Relaxed crystal structures

WB (I41/amd), relaxed in LDA:
{"group": "I4_1/amd", "origin": 2, "cell": {"a": 3.101, "c": 16.772}, "sites": [["W", "8e", 0, 0.25, 0.072], ["B", "8e", 0, 0.25, 0.219]]}
